Relaxed crystal structures

LiMgGa2 (I4/mmm), relaxed in r2SCAN:
{"group": "I4/mmm", "cell": {"a": 4.035, "c": 8.276}, "sites": [["Li", "2a", 0, 0, 0], ["Mg", "2b", 0, 0, 0.5], ["Ga", "4d", 0, 0.5, 0.25]]}

Li3Ga (Fm-3m), relaxed in r2SCAN:
{"group": "Fm-3m", "cell": {"a": 6.339}, "sites": [["Ga", "4a", 0, 0, 0], ["Li", "4b", 0.5, 0.5, 0.5], ["Li", "8c", 0.25, 0.25, 0.25]]}

Li5Ga2 (R-3m), relaxed in r2SCAN:
{"group": "R-3m", "cell": {"a": 4.484, "c": 18.843}, "sites": [["Ga", "6c", 0, 0, 0.067], ["Li", "6c", 0, 0, 0.2104], ["Li", "6c", 0, 0, 0.3529], ["Li", "3b", 0, 0, 0.5]]}

Li8Ga3 (R-3m), relaxed in r2SCAN:
{"group": "R-3m", "cell": {"a": 4.489, "c": 29.767}, "sites": [["Ga", "3a", 0, 0, 0], ["Ga", "6c", 0, 0, 0.4573], ["Li", "6c", 0, 0, 0.0907], ["Li", "6c", 0, 0, 0.1794], ["Li", "6c", 0, 0, 0.2719], ["Li", "6c", 0, 0, 0.365]]}

Li3Ga (Pmma), relaxed in r2SCAN:
{"group": "Pmma", "cell": {"a": 4.313, "b": 4.463, "c": 6.966}, "sites": [["Ga", "2e", 0.25, 0, 0.106], ["Li", "2f", 0.25, 0.5, 0.8947], ["Li", "2e", 0.25, 0, 0.652], ["Li", "2f", 0.25, 0.5, 0.3497]]}

Li5Ga2 (C2/m), relaxed in r2SCAN:
{"group": "C2/m", "cell": {"a": 9.488, "b": 4.336, "c": 5.374, "beta": 93.74}, "sites": [["Li", "2a", 0, 0, 0], ["Ga", "4i", 0.2747, 0, 0.1325], ["Li", "4i", 0.5703, 0, 0.278], ["Li", "4i", 0.8417, 0, 0.4041]]}

Li5Ga2 (C2/m), relaxed in r2SCAN:
{"group": "C2/m", "cell": {"a": 13.454, "b": 4.533, "c": 9.265, "beta": 129.41}, "sites": [["Li", "2a", 0, 0, 0], ["Li", "2d", 0, 0.5, 0.5], ["Ga", "4i", 0.6451, 0, 0.0807], ["Ga", "4i", 0.5675, 0, 0.283], ["Li", "4i", 0.2919, 0, 0.1318], ["Li", "4i", 0.9282, 0, 0.2081], ["Li", "4i", 0.211, 0, 0.3406], ["Li", "4i", 0.843, 0, 0.4384]]}
